Relaxed structures: P6/mmm TaB2(10-11) on C2/c Ba2ZnO3(001)

5 cells of TaB2(10-11) on 2 of Ba2ZnO3(001), with [1-10-1] along [1-10]; the film is strained by +1.6% and −1.2% in the plane and +0.0% along its normal. The learned potential PET-MAD placed the film on the substrate, for up to three pairs of terminations. DFT then relaxed up to 6 Å on each side of the interface, with the rest of the substrate held and the rest of the film rigid, and the same atoms of each slab alone.

The interface (60 B, 24 Ba, 36 O, 30 Ta and 12 Zn atoms), relaxed in r2SCAN+rVV10:
162
Lattice="-2.9014 5.6641 0 -8.7042 -5.6641 0 0 0 44.8" pbc="T T F"
O -7.999 -1.309 7.115
O -2.196 -1.309 7.115
Ba -5.526 -1.384 7.43
Ba -2.624 4.28 7.43
O -5.789 -3.717 8.278
O -2.887 1.947 8.278
Zn -8.353 0.021 8.447
Zn -2.55 0.021 8.447
Ba -8.376 -3.342 8.489
Ba -5.474 2.322 8.489
O -9.642 -1.092 9.607
O -3.84 -1.092 9.607
O -6.698 -0.049 9.573
O -0.895 -0.049 9.573
Zn -10.902 -0.015 10.692
Zn -5.099 -0.016 10.692
Ba -8.02 2.306 10.877
Ba -2.217 2.306 10.877
O -7.749 -3.745 11.09
O -4.847 1.919 11.09
Ba -8.013 -1.185 11.799
Ba -2.21 -1.185 11.799
O -5.266 -1.118 12.334
O -2.364 4.546 12.334
O -7.858 1.118 13.196
O -2.055 1.118 13.196
Ba -8.004 -4.487 13.708
Ba -5.103 1.177 13.708
O -8.303 -1.939 14.431
O -5.401 3.725 14.431
Ba -5.099 -2.325 14.679
Ba -2.198 3.339 14.679
Zn -8.011 -0.023 14.812
Zn -2.209 -0.023 14.812
O -6.372 -0.033 15.898
O -0.569 -0.033 15.898
O -9.273 1.077 15.898
O -3.471 1.077 15.898
Zn -10.535 -0.023 16.985
Zn -4.733 -0.023 16.985
Ba -7.645 -2.325 17.118
Ba -4.743 3.339 17.118
O -10.244 -1.939 17.366
O -4.442 -1.939 17.366
Ba -7.642 1.177 18.088
Ba -1.839 1.177 18.088
O -7.787 -4.546 18.601
O -4.886 1.118 18.601
O -7.478 -1.118 19.463
O -4.577 4.546 19.463
Ba -10.533 -1.193 19.973
Ba -4.722 -1.179 20.03
O -7.743 1.925 20.522
O -2.104 1.95 20.715
Ba -7.517 -3.324 20.798
Ba -4.85 2.294 20.904
Zn -1.826 0.033 21.047
Zn -7.641 0.072 21.137
O -0.158 0.142 22.136
O -9.007 -1.085 22.282
O -3.066 -0.971 22.263
O -6.034 0.022 22.265
O -6.37 -3.649 23.059
Zn -10.058 0.298 23.22
Ba -1.47 2.245 23.277
Zn -4.362 0.085 23.368
O -3.991 2.013 23.425
Ba -6.939 2.154 23.879
Ba -7.167 -1.632 24.127
Ba -4.198 4.51 24.138
O -8.167 -4.918 24.872
O -4.771 -1.196 24.854
B -5.783 -3.584 26.704
B -8.712 -2.422 26.718
B -2.835 -0.143 26.748
B -5.795 0.981 26.727
Ta -7.887 -4.725 26.764
B -2.895 4.29 26.826
Ta -4.902 -1.286 26.889
B -7.029 -2.44 27.126
B -9.934 -1.294 27.147
B -4.117 0.973 27.087
B -7.031 2.11 27.124
Ta -7.856 -0.15 27.175
Ta -2.048 2.087 27.187
Ta -4.94 3.2 27.22
B -1.208 -0.203 27.257
B -6.627 -1.408 28.746
B -9.566 -0.257 28.753
B -0.804 0.861 28.759
B -3.742 1.969 28.808
B -6.665 3.151 28.759
Ta -5.83 -3.67 29.129
Ta -8.705 -2.548 29.126
Ta -2.92 -0.278 29.134
Ta -5.817 0.844 29.129
Ta -2.922 4.246 29.189
B -7.889 -4.819 29.41
B -4.999 -1.41 29.418
B -7.897 -0.291 29.446
B -2.084 1.969 29.458
B -5.011 3.097 29.473
B -7.505 -3.759 30.842
B -4.609 -0.36 30.846
B -7.502 0.777 30.839
B -1.692 3.036 30.856
B -4.611 4.174 30.858
Ta -6.692 -1.502 31.204
Ta -9.583 -0.381 31.203
Ta -0.886 0.764 31.209
Ta -3.783 1.899 31.21
Ta -6.699 3.016 31.2
B -5.863 -3.789 31.543
B -8.764 -2.656 31.543
B -2.962 -0.39 31.543
B -5.863 0.742 31.543
B -2.961 4.141 31.543
B -5.481 -2.747 32.928
B -8.382 -1.614 32.928
B -11.283 -0.481 32.928
B -2.579 0.652 32.928
B -5.481 1.785 32.928
Ta -7.564 -3.899 33.272
Ta -4.662 -0.5 33.272
Ta -7.564 0.632 33.272
Ta -1.761 2.898 33.272
Ta -4.662 4.031 33.272
B -6.743 -1.654 33.616
B -9.644 -0.522 33.616
B -0.94 0.611 33.616
B -3.841 1.744 33.616
B -6.743 2.877 33.616
B -9.255 -3.981 35.005
B -3.452 -1.715 35.005
B -6.354 -0.582 35.005
B -9.255 0.551 35.005
B -3.452 2.816 35.005
Ta -5.532 -2.865 35.327
Ta -8.434 -1.733 35.327
Ta -2.631 0.533 35.327
Ta -5.532 1.666 35.327
Ta -2.631 5.064 35.327
B -7.604 -3.994 35.68
B -4.703 -0.595 35.68
B -7.604 0.538 35.68
B -1.802 2.803 35.68
B -4.703 3.936 35.68
Ta -9.301 -4.087 37.312
Ta -3.498 -1.821 37.312
Ta -6.4 -0.688 37.312
Ta -9.301 0.444 37.312
Ta -3.498 2.71 37.312
B -7.228 -2.964 37.474
B -10.129 -1.832 37.474
B -1.425 -0.699 37.474
B -4.326 0.434 37.474
B -7.228 1.567 37.474
B -5.55 -2.925 37.726
B -8.451 -1.792 37.726
B -2.648 0.473 37.726
B -5.55 1.606 37.726
B -2.648 5.005 37.726

The strained slab of P6/mmm TaB2(10-11) alone (60 B and 30 Ta atoms), relaxed in r2SCAN+rVV10:
90
Lattice="-2.9014 5.6641 0 -8.7042 -5.6641 0 0 0 24" pbc="T T F"
B -5.813 -3.616 6.49
B -8.714 -2.483 6.49
B -2.912 -0.218 6.49
B -5.812 0.915 6.49
B -2.911 4.313 6.49
B -7.047 -2.468 6.756
B -9.948 -1.335 6.756
B -1.244 -0.202 6.755
B -4.145 0.931 6.756
B -7.046 2.063 6.755
Ta -7.87 -4.743 6.916
Ta -4.968 -1.344 6.916
Ta -7.87 -0.211 6.916
Ta -2.067 2.054 6.916
Ta -4.968 3.187 6.916
B -6.66 -1.424 8.546
B -9.561 -0.291 8.546
B -0.857 0.841 8.546
B -3.758 1.974 8.546
B -6.66 3.107 8.546
Ta -5.836 -3.689 8.91
Ta -8.738 -2.557 8.91
Ta -2.935 -0.291 8.91
Ta -5.836 0.842 8.91
Ta -2.935 4.24 8.91
B -7.913 -4.832 9.217
B -5.012 -1.433 9.217
B -7.913 -0.301 9.217
B -2.111 1.965 9.217
B -5.012 3.098 9.217
B -7.514 -3.76 10.612
B -4.613 -0.361 10.612
B -7.514 0.772 10.612
B -1.711 3.037 10.612
B -4.613 4.17 10.612
Ta -6.696 -1.506 10.969
Ta -9.598 -0.373 10.969
Ta -0.893 0.76 10.969
Ta -3.795 1.892 10.969
Ta -6.696 3.025 10.969
B -5.872 -3.792 11.308
B -8.774 -2.66 11.308
B -2.971 -0.394 11.308
B -5.872 0.739 11.308
B -2.971 4.137 11.308
B -5.49 -2.75 12.692
B -8.391 -1.617 12.692
B -11.293 -0.485 12.692
B -2.588 0.648 12.692
B -5.49 1.781 12.692
Ta -7.573 -3.902 13.036
Ta -4.671 -0.504 13.036
Ta -7.573 0.629 13.036
Ta -1.77 2.894 13.036
Ta -4.671 4.027 13.036
B -6.752 -1.658 13.38
B -9.653 -0.525 13.38
B -0.949 0.608 13.38
B -3.85 1.74 13.38
B -6.752 2.873 13.38
B -9.264 -3.984 14.77
B -3.462 -1.718 14.77
B -6.363 -0.586 14.77
B -9.264 0.547 14.77
B -3.462 2.813 14.77
Ta -5.542 -2.869 15.091
Ta -8.443 -1.736 15.091
Ta -2.64 0.53 15.091
Ta -5.542 1.662 15.091
Ta -2.64 5.061 15.091
B -7.614 -3.997 15.445
B -4.712 -0.599 15.445
B -7.614 0.534 15.445
B -1.811 2.8 15.445
B -4.712 3.933 15.445
Ta -9.31 -4.09 17.076
Ta -3.508 -1.825 17.076
Ta -6.409 -0.692 17.076
Ta -9.31 0.441 17.076
Ta -3.508 2.706 17.076
B -7.237 -2.968 17.238
B -10.138 -1.835 17.238
B -1.434 -0.702 17.238
B -4.336 0.43 17.238
B -7.237 1.563 17.238
B -5.559 -2.929 17.491
B -8.46 -1.796 17.491
B -2.657 0.47 17.491
B -5.559 1.603 17.491
B -2.657 5.001 17.491
